Relaxed structures from a DFT study of the reaction BH3(g) + H* → BH2* + H2(g) (exchange with a surface group; the two bonds swap partners) at a surface Si atom that is rebonded to a step on H-covered Si(001)-2×1 with rebonded SB steps

They can include metastable forms and reference structures, such as a clean host or a free molecule. Learned potentials proposed many of the starting structures, and made any amorphous part.

A slab (BH95Si204), relaxed in r2SCAN+rVV10 with the first 128 atoms held:
300
Lattice="15.3748 0 0 0 30.7495 0 0 0 27.5" pbc="T T F"
H 1.922 0.789 6
H 5.766 0.789 6
H 9.609 0.789 6
H 13.453 0.789 6
H 1.922 3.055 6
H 5.766 3.055 6
H 9.609 3.055 6
H 13.453 3.055 6
H 1.922 4.633 6
H 5.766 4.633 6
H 9.609 4.633 6
H 13.453 4.633 6
H 1.922 6.899 6
H 5.766 6.899 6
H 9.609 6.899 6
H 13.453 6.899 6
H 1.922 8.476 6
H 5.766 8.476 6
H 9.609 8.476 6
H 13.453 8.476 6
H 1.922 10.742 6
H 5.766 10.742 6
H 9.609 10.742 6
H 13.453 10.742 6
H 1.922 12.32 6
H 5.766 12.32 6
H 9.609 12.32 6
H 13.453 12.32 6
H 1.922 14.586 6
H 5.766 14.586 6
H 9.609 14.586 6
H 13.453 14.586 6
H 1.922 16.164 6
H 5.766 16.164 6
H 9.609 16.164 6
H 13.453 16.164 6
H 1.922 18.43 6
H 5.766 18.43 6
H 9.609 18.43 6
H 13.453 18.43 6
H 1.922 20.007 6
H 5.766 20.007 6
H 9.609 20.007 6
H 13.453 20.007 6
H 1.922 22.273 6
H 5.766 22.273 6
H 9.609 22.273 6
H 13.453 22.273 6
H 1.922 23.851 6
H 5.766 23.851 6
H 9.609 23.851 6
H 13.453 23.851 6
H 1.922 26.117 6
H 5.766 26.117 6
H 9.609 26.117 6
H 13.453 26.117 6
H 1.922 27.695 6
H 5.766 27.695 6
H 9.609 27.695 6
H 13.453 27.695 6
H 1.922 29.961 6
H 5.766 29.961 6
H 9.609 29.961 6
H 13.453 29.961 6
Si 1.922 1.922 6.968
Si 5.766 1.922 6.968
Si 9.609 1.922 6.968
Si 13.453 1.922 6.968
Si 1.922 5.766 6.968
Si 5.766 5.766 6.968
Si 9.609 5.766 6.968
Si 13.453 5.766 6.968
Si 1.922 9.609 6.968
Si 5.766 9.609 6.968
Si 9.609 9.609 6.968
Si 13.453 9.609 6.968
Si 1.922 13.453 6.968
Si 5.766 13.453 6.968
Si 9.609 13.453 6.968
Si 13.453 13.453 6.968
Si 1.922 17.297 6.968
Si 5.766 17.297 6.968
Si 9.609 17.297 6.968
Si 13.453 17.297 6.968
Si 1.922 21.14 6.968
Si 5.766 21.14 6.968
Si 9.609 21.14 6.968
Si 13.453 21.14 6.968
Si 1.922 24.984 6.968
Si 5.766 24.984 6.968
Si 9.609 24.984 6.968
Si 13.453 24.984 6.968
Si 1.922 28.828 6.968
Si 5.766 28.828 6.968
Si 9.609 28.828 6.968
Si 13.453 28.828 6.968
Si 0 1.922 8.327
Si 3.844 1.922 8.327
Si 7.687 1.922 8.327
Si 11.531 1.922 8.327
Si 0 5.766 8.327
Si 3.844 5.766 8.327
Si 7.687 5.766 8.327
Si 11.531 5.766 8.327
Si 0 9.609 8.327
Si 3.844 9.609 8.327
Si 7.687 9.609 8.327
Si 11.531 9.609 8.327
Si 0 13.453 8.327
Si 3.844 13.453 8.327
Si 7.687 13.453 8.327
Si 11.531 13.453 8.327
Si 0 17.297 8.327
Si 3.844 17.297 8.327
Si 7.687 17.297 8.327
Si 11.531 17.297 8.327
Si 0 21.14 8.327
Si 3.844 21.14 8.327
Si 7.687 21.14 8.327
Si 11.531 21.14 8.327
Si 0 24.984 8.327
Si 3.844 24.984 8.327
Si 7.687 24.984 8.327
Si 11.531 24.984 8.327
Si 0 28.828 8.327
Si 3.844 28.828 8.327
Si 7.687 28.828 8.327
Si 11.531 28.828 8.327
Si 0 3.844 9.63
Si 3.844 3.844 9.631
Si 7.687 3.844 9.631
Si 11.53 3.844 9.631
Si 3.861 11.527 9.614
Si 7.668 11.526 9.614
Si 11.554 11.527 9.613
Si 15.356 11.527 9.615
Si 3.863 26.911 9.616
Si 7.668 26.911 9.616
Si 11.551 26.911 9.616
Si 15.355 26.911 9.616
Si 3.87 15.38 9.67
Si 7.663 15.38 9.67
Si 11.555 15.38 9.67
Si 15.35 15.381 9.669
Si 3.877 19.218 9.711
Si 7.654 19.218 9.711
Si 11.564 19.218 9.711
Si 15.342 19.218 9.711
Si 3.869 23.056 9.669
Si 7.663 23.056 9.669
Si 11.556 23.056 9.669
Si 15.35 23.056 9.669
Si 3.843 7.717 9.793
Si 7.686 7.718 9.795
Si 11.536 7.716 9.793
Si 15.373 7.718 9.795
Si 3.846 30.719 9.795
Si 7.685 30.719 9.795
Si 11.533 30.719 9.795
Si 15.373 30.719 9.795
Si 1.922 3.844 10.944
Si 5.766 3.844 10.947
Si 9.609 3.844 10.946
Si 13.453 3.844 10.945
Si 1.921 11.498 10.87
Si 9.612 11.507 10.863
Si 1.922 26.94 10.869
Si 9.609 26.94 10.869
Si 5.764 11.59 10.952
Si 13.454 11.581 10.958
Si 1.922 15.382 10.952
Si 9.608 15.38 10.956
Si 1.922 19.219 11.006
Si 9.609 19.218 11.006
Si 1.922 23.056 10.953
Si 9.609 23.056 10.953
Si 5.765 26.857 10.958
Si 13.453 26.857 10.958
Si 5.766 15.427 11.076
Si 13.453 15.429 11.072
Si 5.766 23.009 11.073
Si 13.453 23.009 11.073
Si 9.612 7.748 11.232
Si 1.922 7.757 11.236
Si 5.763 7.769 11.243
Si 13.453 7.777 11.246
Si 5.765 19.219 11.174
Si 13.453 19.219 11.174
Si 1.922 30.679 11.234
Si 5.766 30.659 11.245
Si 9.609 30.679 11.235
Si 13.453 30.659 11.245
Si 1.922 13.396 12.161
Si 9.605 13.394 12.168
Si 1.922 25.043 12.161
Si 9.609 25.043 12.161
Si 5.772 13.471 12.345
Si 13.454 13.472 12.338
Si 1.922 17.27 12.304
Si 9.608 17.269 12.305
Si 1.922 21.168 12.304
Si 9.609 21.168 12.304
Si 5.765 24.967 12.338
Si 13.453 24.967 12.338
Si 1.922 2.01 12.428
Si 5.766 2.003 12.427
Si 9.609 2.01 12.43
Si 13.453 2.003 12.426
Si 1.922 5.677 12.43
Si 5.766 5.682 12.434
Si 9.608 5.675 12.436
Si 13.452 5.683 12.428
Si 1.92 9.85 12.525
Si 9.642 9.847 12.502
Si 5.733 9.878 12.536
Si 1.922 28.588 12.525
Si 9.609 28.588 12.525
Si 13.455 9.88 12.559
Si 5.766 17.273 12.556
Si 13.452 17.273 12.556
Si 5.765 21.165 12.556
Si 13.453 21.165 12.556
Si 5.766 28.557 12.559
Si 13.453 28.557 12.559
Si -0.002 2.638 13.642
Si 3.845 2.638 13.642
Si 7.686 2.638 13.644
Si 11.533 2.638 13.643
Si 3.844 5.049 13.646
Si 11.534 5.049 13.646
Si 15.373 5.049 13.642
Si 0.063 13.135 13.567
Si 3.782 13.137 13.567
Si 7.751 13.109 13.578
Si 11.47 13.136 13.568
Si 0.062 25.303 13.567
Si 3.781 25.303 13.567
Si 7.75 25.303 13.567
Si 11.468 25.303 13.567
Si 7.686 5.05 13.651
Si 7.71 10.548 13.687
Si 0.024 10.637 13.737
Si 3.811 10.641 13.744
Si 11.516 10.641 13.744
Si 0.024 27.802 13.736
Si 3.82 27.802 13.737
Si 7.711 27.802 13.737
Si 11.507 27.802 13.737
Si 0.115 17.181 13.804
Si 3.728 17.182 13.804
Si 7.802 17.178 13.805
Si 11.415 17.18 13.804
Si 0.115 21.256 13.804
Si 3.728 21.257 13.804
Si 7.803 21.255 13.804
Si 11.415 21.256 13.804
H 7.696 8.646 14.494
Si 0.711 15.069 14.901
Si 3.132 15.07 14.902
Si 8.396 15.059 14.897
Si 10.817 15.067 14.902
Si 0.711 23.37 14.9
Si 3.132 23.37 14.901
Si 8.399 23.369 14.901
Si 10.819 23.369 14.901
H -0.001 2.112 15.039
H 3.843 2.11 15.039
H 7.687 2.107 15.039
H 11.533 2.11 15.039
H -0.001 5.575 15.04
H 3.841 5.575 15.043
H 7.687 5.574 15.048
H 11.535 5.575 15.043
Si 0.714 19.219 14.981
Si 3.129 19.219 14.981
Si 8.401 19.217 14.981
Si 10.816 19.218 14.981
H 0.039 10.144 15.146
H 3.804 10.141 15.149
H 11.494 10.141 15.148
H 0.04 28.293 15.146
H 3.804 28.293 15.146
H 7.727 28.293 15.146
H 11.491 28.293 15.146
H 7.74 10.565 15.326
B 7.712 9.278 15.538
H 8.758 9.146 16.108
H 6.67 9.186 16.121
H 0.227 15.068 16.314
H 3.616 15.069 16.315
H 7.915 15.064 16.311
H 11.3 15.067 16.315
H 0.227 23.369 16.314
H 3.616 23.369 16.314
H 7.915 23.369 16.314
H 11.303 23.369 16.314
H 0.22 19.219 16.39
H 3.622 19.219 16.391
H 7.908 19.218 16.391
H 11.31 19.218 16.391

A slab (BH95Si204), relaxed in r2SCAN+rVV10 with the first 128 atoms held:
300
Lattice="15.3748 0 0 0 30.7495 0 0 0 27.5" pbc="T T F"
H 1.922 0.789 6
H 5.766 0.789 6
H 9.609 0.789 6
H 13.453 0.789 6
H 1.922 3.055 6
H 5.766 3.055 6
H 9.609 3.055 6
H 13.453 3.055 6
H 1.922 4.633 6
H 5.766 4.633 6
H 9.609 4.633 6
H 13.453 4.633 6
H 1.922 6.899 6
H 5.766 6.899 6
H 9.609 6.899 6
H 13.453 6.899 6
H 1.922 8.476 6
H 5.766 8.476 6
H 9.609 8.476 6
H 13.453 8.476 6
H 1.922 10.742 6
H 5.766 10.742 6
H 9.609 10.742 6
H 13.453 10.742 6
H 1.922 12.32 6
H 5.766 12.32 6
H 9.609 12.32 6
H 13.453 12.32 6
H 1.922 14.586 6
H 5.766 14.586 6
H 9.609 14.586 6
H 13.453 14.586 6
H 1.922 16.164 6
H 5.766 16.164 6
H 9.609 16.164 6
H 13.453 16.164 6
H 1.922 18.43 6
H 5.766 18.43 6
H 9.609 18.43 6
H 13.453 18.43 6
H 1.922 20.007 6
H 5.766 20.007 6
H 9.609 20.007 6
H 13.453 20.007 6
H 1.922 22.273 6
H 5.766 22.273 6
H 9.609 22.273 6
H 13.453 22.273 6
H 1.922 23.851 6
H 5.766 23.851 6
H 9.609 23.851 6
H 13.453 23.851 6
H 1.922 26.117 6
H 5.766 26.117 6
H 9.609 26.117 6
H 13.453 26.117 6
H 1.922 27.695 6
H 5.766 27.695 6
H 9.609 27.695 6
H 13.453 27.695 6
H 1.922 29.961 6
H 5.766 29.961 6
H 9.609 29.961 6
H 13.453 29.961 6
Si 1.922 1.922 6.968
Si 5.766 1.922 6.968
Si 9.609 1.922 6.968
Si 13.453 1.922 6.968
Si 1.922 5.766 6.968
Si 5.766 5.766 6.968
Si 9.609 5.766 6.968
Si 13.453 5.766 6.968
Si 1.922 9.609 6.968
Si 5.766 9.609 6.968
Si 9.609 9.609 6.968
Si 13.453 9.609 6.968
Si 1.922 13.453 6.968
Si 5.766 13.453 6.968
Si 9.609 13.453 6.968
Si 13.453 13.453 6.968
Si 1.922 17.297 6.968
Si 5.766 17.297 6.968
Si 9.609 17.297 6.968
Si 13.453 17.297 6.968
Si 1.922 21.14 6.968
Si 5.766 21.14 6.968
Si 9.609 21.14 6.968
Si 13.453 21.14 6.968
Si 1.922 24.984 6.968
Si 5.766 24.984 6.968
Si 9.609 24.984 6.968
Si 13.453 24.984 6.968
Si 1.922 28.828 6.968
Si 5.766 28.828 6.968
Si 9.609 28.828 6.968
Si 13.453 28.828 6.968
Si 0 1.922 8.327
Si 3.844 1.922 8.327
Si 7.687 1.922 8.327
Si 11.531 1.922 8.327
Si 0 5.766 8.327
Si 3.844 5.766 8.327
Si 7.687 5.766 8.327
Si 11.531 5.766 8.327
Si 0 9.609 8.327
Si 3.844 9.609 8.327
Si 7.687 9.609 8.327
Si 11.531 9.609 8.327
Si 0 13.453 8.327
Si 3.844 13.453 8.327
Si 7.687 13.453 8.327
Si 11.531 13.453 8.327
Si 0 17.297 8.327
Si 3.844 17.297 8.327
Si 7.687 17.297 8.327
Si 11.531 17.297 8.327
Si 0 21.14 8.327
Si 3.844 21.14 8.327
Si 7.687 21.14 8.327
Si 11.531 21.14 8.327
Si 0 24.984 8.327
Si 3.844 24.984 8.327
Si 7.687 24.984 8.327
Si 11.531 24.984 8.327
Si 0 28.828 8.327
Si 3.844 28.828 8.327
Si 7.687 28.828 8.327
Si 11.531 28.828 8.327
Si 0 3.844 9.63
Si 3.844 3.844 9.63
Si 7.688 3.844 9.63
Si 11.531 3.844 9.63
Si 3.864 11.526 9.615
Si 7.669 11.526 9.614
Si 11.549 11.526 9.618
Si 15.357 11.527 9.615
Si 3.863 26.911 9.616
Si 7.668 26.911 9.616
Si 11.551 26.911 9.616
Si 15.355 26.911 9.616
Si 3.866 15.381 9.667
Si 7.663 15.38 9.669
Si 11.555 15.38 9.67
Si 15.349 15.38 9.669
Si 3.876 19.219 9.711
Si 7.654 19.218 9.711
Si 11.564 19.218 9.711
Si 15.342 19.218 9.711
Si 3.868 23.057 9.669
Si 7.663 23.057 9.669
Si 11.556 23.057 9.669
Si 15.35 23.057 9.669
Si 0 7.718 9.794
Si 3.847 7.718 9.794
Si 7.684 7.717 9.793
Si 11.535 7.718 9.794
Si 3.846 30.719 9.794
Si 7.685 30.719 9.795
Si 11.533 30.719 9.795
Si 15.373 30.719 9.795
Si 1.922 3.844 10.944
Si 5.766 3.845 10.945
Si 9.609 3.843 10.945
Si 13.453 3.843 10.944
Si 1.923 11.497 10.87
Si 9.605 11.493 10.875
Si 1.922 26.94 10.869
Si 9.609 26.94 10.869
Si 5.769 11.583 10.955
Si 13.454 11.581 10.955
Si 1.921 15.381 10.953
Si 9.608 15.379 10.955
Si 1.922 19.219 11.006
Si 9.609 19.218 11.006
Si 1.922 23.056 10.953
Si 9.609 23.056 10.953
Si 5.766 26.858 10.958
Si 13.453 26.857 10.958
Si 5.763 15.435 11.069
Si 13.452 15.428 11.074
Si 5.765 23.01 11.073
Si 13.453 23.009 11.073
Si 9.608 7.749 11.232
Si 1.924 7.757 11.234
Si 5.767 7.78 11.244
Si 13.455 7.776 11.243
Si 5.765 19.22 11.174
Si 13.453 19.218 11.174
Si 1.922 30.68 11.234
Si 5.765 30.66 11.245
Si 9.609 30.679 11.234
Si 13.453 30.659 11.245
Si 1.919 13.394 12.161
Si 9.606 13.391 12.167
Si 1.922 25.043 12.161
Si 9.609 25.043 12.161
Si 5.754 13.478 12.331
Si 13.451 13.47 12.339
Si 1.921 17.27 12.304
Si 9.609 17.269 12.305
Si 1.922 21.168 12.304
Si 9.609 21.168 12.304
Si 5.766 24.967 12.338
Si 13.453 24.967 12.338
Si 1.922 2.01 12.429
Si 5.766 2.004 12.426
Si 9.609 2.01 12.429
Si 13.453 2.003 12.427
Si 1.923 5.678 12.428
Si 5.767 5.686 12.427
Si 9.609 5.674 12.432
Si 13.453 5.683 12.427
Si 1.929 9.848 12.526
Si 9.628 9.833 12.529
Si 1.922 28.588 12.525
Si 9.609 28.588 12.525
Si 5.785 9.885 12.556
Si 13.461 9.878 12.552
Si 5.764 17.275 12.556
Si 13.453 17.273 12.556
Si 5.765 21.166 12.556
Si 13.453 21.165 12.556
Si 5.765 28.558 12.559
Si 13.453 28.558 12.559
Si -0.001 2.638 13.642
Si 3.846 2.639 13.642
Si 7.686 2.639 13.642
Si 11.533 2.638 13.642
Si -0.001 5.049 13.642
Si 7.685 5.05 13.645
Si 11.534 5.049 13.644
Si 3.846 5.05 13.642
Si 0.061 13.133 13.568
Si 3.778 13.134 13.567
Si 11.467 13.13 13.572
Si 7.731 13.163 13.565
Si 0.062 25.303 13.567
Si 3.781 25.303 13.567
Si 7.75 25.304 13.567
Si 11.469 25.303 13.567
Si 0.029 10.634 13.735
Si 3.832 10.635 13.731
Si 11.525 10.628 13.74
Si 7.75 10.675 13.748
Si 0.024 27.802 13.736
Si 3.82 27.802 13.736
Si 7.711 27.802 13.736
Si 11.507 27.802 13.736
Si 0.115 17.181 13.804
Si 3.727 17.181 13.804
Si 7.802 17.186 13.804
Si 11.415 17.18 13.805
Si 0.115 21.257 13.804
Si 3.728 21.257 13.804
Si 7.803 21.258 13.803
Si 11.416 21.257 13.803
Si 0.711 15.067 14.901
Si 3.132 15.068 14.901
Si 8.399 15.078 14.908
Si 10.82 15.067 14.904
Si 0.711 23.37 14.9
Si 3.132 23.37 14.901
Si 8.399 23.371 14.9
Si 10.82 23.37 14.9
H 0 2.112 15.039
H 3.845 2.113 15.039
H 7.686 2.111 15.039
H 11.532 2.111 15.039
H 0 5.576 15.039
H 3.845 5.576 15.039
H 7.686 5.575 15.042
H 11.533 5.576 15.041
Si 0.714 19.219 14.981
Si 3.129 19.219 14.981
Si 8.402 19.222 14.981
Si 10.817 19.219 14.981
H 7.114 9.998 15.123
H 0.039 10.141 15.144
H 3.821 10.146 15.142
H 11.522 10.133 15.146
H 0.04 28.293 15.146
H 3.804 28.293 15.146
H 7.727 28.293 15.146
H 11.492 28.293 15.146
H 8.983 10.886 15.346
B 8.187 10.097 15.836
H 8.621 8.983 15.897
H 0.226 15.067 16.314
H 3.617 15.067 16.314
H 7.91 15.071 16.319
H 11.304 15.068 16.317
H 0.227 23.369 16.314
H 3.616 23.369 16.314
H 7.915 23.37 16.314
H 11.304 23.369 16.314
H 0.221 19.219 16.39
H 3.622 19.219 16.391
H 7.908 19.221 16.391
H 11.31 19.219 16.391
H 7.673 10.618 16.786

A slab (BH93Si204), relaxed in r2SCAN+rVV10 with the first 128 atoms held:
298
Lattice="15.3748 0 0 0 30.7495 0 0 0 27.5" pbc="T T F"
H 1.922 0.789 6
H 5.766 0.789 6
H 9.609 0.789 6
H 13.453 0.789 6
H 1.922 3.055 6
H 5.766 3.055 6
H 9.609 3.055 6
H 13.453 3.055 6
H 1.922 4.633 6
H 5.766 4.633 6
H 9.609 4.633 6
H 13.453 4.633 6
H 1.922 6.899 6
H 5.766 6.899 6
H 9.609 6.899 6
H 13.453 6.899 6
H 1.922 8.476 6
H 5.766 8.476 6
H 9.609 8.476 6
H 13.453 8.476 6
H 1.922 10.742 6
H 5.766 10.742 6
H 9.609 10.742 6
H 13.453 10.742 6
H 1.922 12.32 6
H 5.766 12.32 6
H 9.609 12.32 6
H 13.453 12.32 6
H 1.922 14.586 6
H 5.766 14.586 6
H 9.609 14.586 6
H 13.453 14.586 6
H 1.922 16.164 6
H 5.766 16.164 6
H 9.609 16.164 6
H 13.453 16.164 6
H 1.922 18.43 6
H 5.766 18.43 6
H 9.609 18.43 6
H 13.453 18.43 6
H 1.922 20.007 6
H 5.766 20.007 6
H 9.609 20.007 6
H 13.453 20.007 6
H 1.922 22.273 6
H 5.766 22.273 6
H 9.609 22.273 6
H 13.453 22.273 6
H 1.922 23.851 6
H 5.766 23.851 6
H 9.609 23.851 6
H 13.453 23.851 6
H 1.922 26.117 6
H 5.766 26.117 6
H 9.609 26.117 6
H 13.453 26.117 6
H 1.922 27.695 6
H 5.766 27.695 6
H 9.609 27.695 6
H 13.453 27.695 6
H 1.922 29.961 6
H 5.766 29.961 6
H 9.609 29.961 6
H 13.453 29.961 6
Si 1.922 1.922 6.968
Si 5.766 1.922 6.968
Si 9.609 1.922 6.968
Si 13.453 1.922 6.968
Si 1.922 5.766 6.968
Si 5.766 5.766 6.968
Si 9.609 5.766 6.968
Si 13.453 5.766 6.968
Si 1.922 9.609 6.968
Si 5.766 9.609 6.968
Si 9.609 9.609 6.968
Si 13.453 9.609 6.968
Si 1.922 13.453 6.968
Si 5.766 13.453 6.968
Si 9.609 13.453 6.968
Si 13.453 13.453 6.968
Si 1.922 17.297 6.968
Si 5.766 17.297 6.968
Si 9.609 17.297 6.968
Si 13.453 17.297 6.968
Si 1.922 21.14 6.968
Si 5.766 21.14 6.968
Si 9.609 21.14 6.968
Si 13.453 21.14 6.968
Si 1.922 24.984 6.968
Si 5.766 24.984 6.968
Si 9.609 24.984 6.968
Si 13.453 24.984 6.968
Si 1.922 28.828 6.968
Si 5.766 28.828 6.968
Si 9.609 28.828 6.968
Si 13.453 28.828 6.968
Si 0 1.922 8.327
Si 3.844 1.922 8.327
Si 7.687 1.922 8.327
Si 11.531 1.922 8.327
Si 0 5.766 8.327
Si 3.844 5.766 8.327
Si 7.687 5.766 8.327
Si 11.531 5.766 8.327
Si 0 9.609 8.327
Si 3.844 9.609 8.327
Si 7.687 9.609 8.327
Si 11.531 9.609 8.327
Si 0 13.453 8.327
Si 3.844 13.453 8.327
Si 7.687 13.453 8.327
Si 11.531 13.453 8.327
Si 0 17.297 8.327
Si 3.844 17.297 8.327
Si 7.687 17.297 8.327
Si 11.531 17.297 8.327
Si 0 21.14 8.327
Si 3.844 21.14 8.327
Si 7.687 21.14 8.327
Si 11.531 21.14 8.327
Si 0 24.984 8.327
Si 3.844 24.984 8.327
Si 7.687 24.984 8.327
Si 11.531 24.984 8.327
Si 0 28.828 8.327
Si 3.844 28.828 8.327
Si 7.687 28.828 8.327
Si 11.531 28.828 8.327
Si 0 3.844 9.629
Si 3.841 3.842 9.628
Si 7.687 3.842 9.629
Si 11.533 3.843 9.628
Si 3.877 11.526 9.634
Si 7.667 11.525 9.622
Si 11.531 11.527 9.633
Si 15.349 11.527 9.617
Si 3.864 26.911 9.615
Si 7.668 26.911 9.615
Si 11.552 26.911 9.615
Si 15.357 26.911 9.615
Si 3.871 15.382 9.672
Si 7.664 15.38 9.676
Si 11.548 15.381 9.675
Si 15.347 15.38 9.672
Si 3.878 19.221 9.709
Si 7.656 19.221 9.71
Si 11.57 19.223 9.706
Si 15.346 19.22 9.709
Si 3.869 23.058 9.668
Si 7.664 23.058 9.668
Si 11.56 23.058 9.666
Si 15.353 23.058 9.668
Si 3.824 7.705 9.773
Si 7.685 7.711 9.78
Si 11.549 7.707 9.775
Si 15.369 7.717 9.795
Si 3.846 30.719 9.794
Si 7.686 30.719 9.794
Si 11.534 30.72 9.794
Si 15.373 30.719 9.794
Si 1.921 3.842 10.944
Si 5.764 3.831 10.94
Si 9.61 3.833 10.941
Si 13.453 3.843 10.944
Si 1.92 11.498 10.869
Si 9.581 11.517 10.912
Si 9.613 23.066 10.946
Si 1.923 26.94 10.869
Si 9.611 26.946 10.866
Si 5.793 11.594 10.998
Si 13.443 11.587 10.963
Si 1.922 15.38 10.954
Si 9.606 15.377 10.973
Si 1.925 19.219 11.006
Si 9.617 19.233 10.996
Si 1.924 23.057 10.953
Si 5.766 26.86 10.957
Si 13.455 26.861 10.956
Si 5.767 15.426 11.082
Si 13.448 15.432 11.077
Si 5.766 23.015 11.071
Si 13.457 23.015 11.07
Si 5.74 7.732 11.192
Si 9.629 7.719 11.189
Si 1.915 7.756 11.234
Si 13.452 7.78 11.247
Si 5.765 19.227 11.171
Si 13.458 19.227 11.169
Si 1.922 30.678 11.233
Si 5.766 30.658 11.244
Si 9.61 30.68 11.233
Si 13.454 30.66 11.244
Si 1.919 13.392 12.164
Si 9.569 13.408 12.23
Si 1.924 25.045 12.161
Si 9.613 25.051 12.158
Si 13.436 13.476 12.35
Si 1.927 17.27 12.305
Si 9.62 17.295 12.297
Si 1.926 21.169 12.304
Si 9.616 21.184 12.298
Si 5.769 24.972 12.338
Si 13.456 24.971 12.336
Si 1.921 2.008 12.428
Si 5.764 1.999 12.427
Si 9.61 2.006 12.429
Si 13.453 2.003 12.425
Si 1.919 5.676 12.428
Si 5.758 5.671 12.415
Si 9.615 5.667 12.418
Si 13.453 5.684 12.426
Si 5.783 13.49 12.39
Si 1.912 9.849 12.524
Si 5.708 9.779 12.512
Si 9.646 9.762 12.495
Si 1.923 28.589 12.525
Si 9.612 28.594 12.522
Si 13.441 9.885 12.564
Si 5.771 17.288 12.556
Si 13.46 17.286 12.551
Si 5.769 21.175 12.555
Si 13.459 21.174 12.552
Si 5.765 28.561 12.557
Si 13.455 28.561 12.557
Si 3.844 2.635 13.642
Si 7.685 2.642 13.638
Si 11.533 2.636 13.641
Si 15.373 2.638 13.642
Si 3.842 5.046 13.64
Si 11.534 5.047 13.64
Si 15.372 5.048 13.642
Si 7.685 5.056 13.629
Si 7.684 10.333 13.639
Si 0.055 13.137 13.567
Si 3.777 13.127 13.571
Si 11.453 13.15 13.594
Si 0.065 25.306 13.567
Si 3.784 25.306 13.567
Si 7.753 25.322 13.564
Si 11.473 25.314 13.563
Si 0.015 10.638 13.738
Si 3.813 10.621 13.736
Si 11.495 10.637 13.75
Si 7.74 13.343 13.703
Si 0.025 27.804 13.736
Si 3.821 27.804 13.736
Si 7.713 27.814 13.733
Si 11.51 27.809 13.733
Si 0.119 17.185 13.801
Si 3.733 17.181 13.806
Si 11.427 17.215 13.799
Si 7.816 17.302 13.798
Si 0.12 21.26 13.803
Si 3.732 21.259 13.804
Si 7.81 21.307 13.797
Si 11.423 21.28 13.797
Si 0.71 15.071 14.9
Si 3.13 15.065 14.904
Si 10.83 15.128 14.92
Si 8.416 15.276 14.932
Si 0.715 23.372 14.9
Si 3.135 23.372 14.902
Si 8.406 23.404 14.899
Si 10.826 23.389 14.9
H -0.001 2.113 15.04
H 3.843 2.111 15.04
H 7.686 2.126 15.04
H 11.532 2.111 15.039
H -0.001 5.575 15.039
H 3.849 5.577 15.036
H 7.685 5.587 15.025
H 11.525 5.577 15.036
B 7.737 11.706 15.011
Si 0.717 19.222 14.98
Si 3.132 19.22 14.981
Si 8.415 19.303 14.982
Si 10.828 19.254 14.98
H 0.035 10.144 15.146
H 3.814 10.115 15.139
H 0.04 28.297 15.145
H 3.806 28.298 15.144
H 7.729 28.306 15.142
H 11.493 28.301 15.143
H 11.474 10.125 15.15
H 6.721 11.839 15.644
H 8.796 11.777 15.583
H 0.222 15.072 16.312
H 3.612 15.066 16.318
H 11.341 15.133 16.323
H 7.925 15.244 16.341
H 0.229 23.372 16.313
H 3.619 23.373 16.315
H 7.916 23.392 16.31
H 11.314 23.386 16.312
H 0.223 19.222 16.39
H 3.623 19.221 16.391
H 7.911 19.278 16.388
H 11.329 19.253 16.388
